Rh2Cu7 (Fmmm)

This crystal was built from Co2Pt7 (Fmmm; itself a constructed crystal) by replacing Co by Rh, then replacing Pt by Cu.

How was it computed?
Structure relaxed by PBEsol in a DFT program. Relaxed separately: the hybrid HSE06, the machine-learned potential SevenNet-l3i5 and r2SCAN.

Computing times, on virtual CPUs of a shared AMD EPYC server
Method | k-points | One run
PBEsol | 9×9×9 | 64 s on 1 CPU
r2SCAN | 9×9×9 | 52 s on 1 CPU
HSE06 | 9×9×9 | 55 s on 16 CPUs
HISS | 9×9×9 | 47 s on 16 CPUs
SevenNet-l3i5 | n/a | under 1 s on 1 CPU
One run is the wall time to compute the 9-atom cell from scratch, at fixed geometry with those k-points, plus any analysis of its bands, orbitals and charges, which differs between methods.

HSE06 tends to make a metal's bands too wide and its moments too large, so a GGA is often nearer to measurement. The density of states is a broadened average over interpolated bands, and can be 20% or more from the value at the Fermi level itself.

Where are the atoms?
The crystal is orthorhombic (Fmmm). Its primitive cell in extended XYZ format, in Å:
9
Lattice="3.668 0 0 -1.834 -5.474 0 -1.834 0 -5.3342" pbc="T T T"
Rh 1.834 -1.811 0
Rh 0 -3.663 0
Cu 0 0 0
Cu 1.834 0 -1.795
Cu 0 0 -3.54
Cu 0 -3.666 -3.514
Cu 0 -1.808 -1.82
Cu 1.834 -1.808 -3.514
Cu -1.834 -3.666 -1.82

What does the calculation predict?
Property | PBEsol | HSE06 | SevenNet-l3i5 | r2SCAN
Formation energy (eV/atom) | 0.045 | 0.029 | 0.056 | 0.031
Volume per atom (Å³) | 11.90 | 12.37 | 12.57 | 12.05
Bulk modulus (GPa) | n/a | n/a | 158 | 184
Density of states at E_F (states/eV per atom) | 0.72 | 0.44 | n/a | 0.66
Shear modulus (GPa) | n/a | n/a | 42 | 56
Debye temperature from elasticity (K) | n/a | n/a | 304 | 346
Highest phonon at Γ (cm⁻¹) | n/a | n/a | 237 | 238

It has no band gap in PBEsol, and the states at the Fermi level are mainly Rh d and Cu d. It has none in HSE06 or HISS either.

What is known of its stability?
At 0 K, r2SCAN finds no imaginary vibration at the zone centre. In PBEsol it is unstable against its elements.